Relaxed point defects in Mg2SnSe4 (P2/m)

Each is one defect in a periodic cell, named by the atoms that it adds and removes. Nearby atoms may have rearranged, and its site needn't be the most stable one. Unless it was free, the lattice is the bulk crystal's, which may come from another functional.

One interstitial Ag atom (AgMg14Se28Sn7), relaxed in r2SCAN+rVV10 with the lattice free:
50
Lattice="-6.6627 0 0.0041 -4.4792 0 -6.3339 0 -27.0996 0" pbc="T T T"
Se -6.696 -27.088 -4.752
Se -3.368 -25.173 -4.76
Se -6.715 -23.238 -4.751
Se -3.402 -21.337 -4.758
Se -6.687 -19.378 -4.798
Se -9.998 -9.645 -4.766
Se -6.643 -7.692 -4.819
Se -3.41 -5.761 -4.757
Se -3.37 -1.919 -4.762
Se -10.002 -17.346 -4.736
Se -6.694 -15.414 -4.743
Se -10.021 -13.477 -4.749
Se -6.689 -11.577 -4.75
Se -6.732 -3.835 -4.742
Mg -5.573 -25.176 -3.17
Mg -8.904 -23.297 -3.168
Mg -5.573 -21.355 -3.17
Ag -8.904 -19.341 -3.168
Mg -5.573 -5.722 -3.17
Mg -8.904 -3.836 -3.168
Mg -5.573 -1.933 -3.17
Mg -8.904 -0.022 -3.168
Se -4.45 -27.088 -1.589
Se -7.779 -25.173 -1.581
Se -4.431 -23.238 -1.59
Se -7.745 -21.337 -1.583
Se -1.145 -17.346 -1.605
Se -4.452 -15.414 -1.598
Se -7.787 -13.477 -1.588
Se -4.457 -11.577 -1.591
Se -1.148 -9.645 -1.574
Se -7.736 -5.761 -1.584
Se -4.415 -3.835 -1.598
Se -7.776 -1.919 -1.578
Se -4.459 -19.378 -1.543
Se -4.503 -7.692 -1.522
Mg -3.334 -25.182 -0.003
Mg -6.665 -23.263 -0.001
Mg -3.334 -21.287 -0.003
Sn -6.665 -19.239 -0.001
Sn -3.334 -17.272 -0.003
Sn -6.665 -15.336 -0.001
Sn -3.334 -13.481 -0.003
Sn -6.665 -11.554 -0.001
Sn -3.334 -9.693 -0.003
Sn -6.665 -7.741 -0.001
Mg -3.334 -5.801 -0.003
Mg -6.665 -3.905 -0.001
Mg -3.334 -1.924 -0.003
Mg -6.665 -0.018 -0.001
